Relaxed surfaces of Sc3TaH8 (I4/mmm)

Miller indices refer to the conventional cell with roughly a = 4.7 Å, c = 9.3 Å. A slab's termination, or an adsorbate's site, needn't be the most stable one. Unless it was free, the lattice is the bulk crystal's, which may come from another functional.

A (112) slab (32 H, 12 Sc and 4 Ta atoms), relaxed in r2SCAN:
48
Lattice="5.7171 0 0 0 6.6145 0 0 0 24.5075" pbc="T T F"
H 1.941 0 7.363
H 4.876 1.808 7.38
H 1.751 3.307 7.366
H 4.876 4.807 7.38
Sc 5.71 0 8.207
Sc 2.888 1.651 8.222
Sc 2.888 4.964 8.222
Ta 0.041 3.307 8.305
H 0.936 1.7 8.835
H 3.904 3.307 8.831
H 0.936 4.915 8.835
H 3.828 0 8.921
H 0.001 3.307 10.147
H 5.627 0 10.225
H 2.9 1.586 10.245
H 2.9 5.028 10.245
Ta 3.806 0 10.915
Sc 0.949 1.637 10.913
Sc 3.791 3.307 10.913
Sc 0.949 4.977 10.913
H 4.711 1.591 11.546
H 4.711 5.023 11.546
H 1.985 0 11.557
H 1.893 3.307 11.668
H 3.802 0 12.839
H 0.984 1.716 12.961
H 3.709 3.307 12.951
H 0.984 4.898 12.961
Sc 1.904 0 13.595
Sc 4.746 1.67 13.594
Ta 1.888 3.307 13.593
Sc 4.746 4.944 13.594
H 2.795 1.721 14.262
H 0.068 3.307 14.283
H 2.795 4.894 14.262
H 5.694 0 14.36
H 1.867 3.307 15.586
H 1.79 0 15.677
H 4.759 1.608 15.672
H 4.759 5.007 15.672
Ta 5.654 0 16.202
Sc 2.807 1.657 16.285
Sc 5.701 3.307 16.3
Sc 2.807 4.958 16.285
H 3.943 0 17.141
H 0.818 1.499 17.127
H 3.753 3.307 17.145
H 0.818 5.115 17.127

A (111) slab (56 H, 21 Sc and 7 Ta atoms), relaxed in r2SCAN with the first 32 atoms held:
84
Lattice="6.6145 0 0 -3.3073 9.8959 0 0 0 25.8704" pbc="T T F"
Ta 0 4.395 10.939
Sc 3.307 4.395 10.939
H 3.307 0.518 11.251
H -1.589 5.445 11.311
H 1.589 5.445 11.311
H 0 0.475 11.372
Sc 1.654 1.645 11.718
Sc 4.961 1.645 11.718
H 0 2.815 12.065
H -1.718 7.741 12.126
H 1.718 7.741 12.126
H 3.307 2.772 12.186
Sc 0 8.791 12.498
Ta 3.307 8.791 12.498
H 0 4.913 12.809
H 3.307 4.871 12.93
H -1.718 9.84 12.87
H 1.718 9.84 12.87
Sc -1.654 6.04 13.277
Sc 1.654 6.04 13.277
H 3.307 7.21 13.624
H 1.718 2.241 13.684
H 4.897 2.241 13.684
H 0 7.167 13.745
Sc 0 3.29 14.056
Ta 3.307 3.29 14.056
H 1.718 4.339 14.428
H 4.897 4.339 14.428
H 3.307 9.309 14.368
H 0 9.266 14.489
Sc 1.654 0.54 14.836
Sc 4.961 0.54 14.836
H 1.803 4.357 7.278
H 4.812 4.357 7.278
Sc 0 5.417 7.905
H 0 1.587 8.023
H -1.795 6.524 8.036
H 1.795 6.524 8.036
H 3.307 1.417 8.085
Ta 3.307 5.336 8.054
Sc 1.639 2.717 8.614
Sc 4.976 2.717 8.614
H -1.514 8.936 8.846
H 1.514 8.936 8.846
H 0 3.826 9.045
H 3.307 3.793 9.002
Sc 3.307 9.887 9.391
Ta 3.307 0.067 9.472
H 3.307 6.014 9.745
H 1.692 1.056 9.756
H 4.923 1.056 9.756
H 0 5.988 9.782
Sc -1.633 7.191 10.059
Sc 1.633 7.191 10.059
H 0 8.337 10.479
H 1.582 3.323 10.553
H 5.032 3.323 10.553
H 3.307 8.268 10.583
H 3.307 1.737 15.211
H 0 1.693 15.34
H -1.586 6.631 15.289
H 1.586 6.631 15.289
Ta 0 7.635 15.719
Sc 3.307 7.645 15.718
H 3.307 3.823 15.951
H -1.596 8.719 15.992
H 1.596 8.719 15.992
H 0 3.778 16.058
Sc 1.645 4.909 16.367
Sc 4.97 4.909 16.367
H 1.615 1.227 16.78
H 5 1.227 16.78
H 3.307 5.942 16.911
H 0 6.099 16.87
Ta 0 2.2 17.121
Sc 3.307 2.252 17.17
H 0 8.221 17.579
H 1.503 3.287 17.76
H 5.112 3.287 17.76
H 3.307 8.304 17.765
Sc -1.65 9.474 17.801
Sc 1.65 9.474 17.801
H 0 0.794 18.473
H 3.307 0.595 18.553

A (213) slab (48 H, 18 Sc and 6 Ta atoms), relaxed in r2SCAN with the first 29 atoms held:
72
Lattice="5.7171 0 0 1.9132 10.282 0 0 0 25.6544" pbc="T T F"
H 2.896 4.31 10.921
H 3.89 9.403 10.854
Sc 3.804 2.484 11.092
H 4.712 0.657 11.263
H 5.632 5.846 11.33
Sc 0.945 4.079 11.526
H 1.902 2.285 11.822
H 2.896 7.378 11.755
Ta 3.804 5.675 11.959
H 5.706 9.065 12.097
H 4.712 3.972 12.164
Sc 6.662 7.271 12.393
H 1.976 5.504 12.589
H 0.983 0.411 12.656
Sc 3.804 8.866 12.827
H 4.712 7.04 12.998
H 3.718 1.947 13.065
Sc 4.749 0.18 13.261
H 0.983 3.479 13.49
H 1.902 8.668 13.558
Ta 1.891 1.776 13.695
H 3.793 5.166 13.832
H 2.799 0.073 13.899
Sc 4.749 3.371 14.129
H 5.78 1.605 14.325
H 6.7 6.794 14.392
Sc 1.891 4.967 14.563
H 2.799 3.141 14.733
H 3.718 8.33 14.801
H 4.833 2.316 7.269
H 1.843 3.416 7.693
H 4.899 4.872 8.106
Sc 3.071 1.628 8.199
H 5.664 10.077 8.345
H 1.965 6.598 8.545
H 1 1.506 8.564
Ta 5.841 3.211 8.616
Sc 2.891 4.807 8.954
H 4.802 8.198 9.071
H 3.986 3.092 9.153
Sc 5.735 6.377 9.361
H 0.982 4.616 9.545
H 7.513 9.667 9.481
Sc 2.88 7.969 9.827
H 2.885 0.983 10.038
H 3.844 6.187 10.058
Ta 5.701 9.556 10.143
H 5.747 2.68 10.374
H 6.627 7.866 10.39
Sc 0.887 0.836 10.543
Sc 4.751 6.588 14.963
H 5.706 4.74 15.333
H 6.71 9.861 15.253
Ta 1.92 8.189 15.523
H 1.868 1.251 15.591
H 2.823 6.448 15.61
Sc 4.744 9.767 15.85
H 4.779 2.865 16.128
H 5.8 8.009 16.086
Sc 5.707 1.054 16.292
H 1.807 4.346 16.518
H 2.826 9.542 16.568
Sc 2.823 2.628 16.684
H 4.788 5.893 16.905
H 3.759 0.853 17.108
Ta 5.698 4.243 17.124
H 2.071 7.587 17.373
Sc 2.901 5.694 17.454
H 0.855 2.528 17.594
Sc 5.931 7.134 17.823
H 3.976 3.913 17.977
H 1.012 5.309 18.388
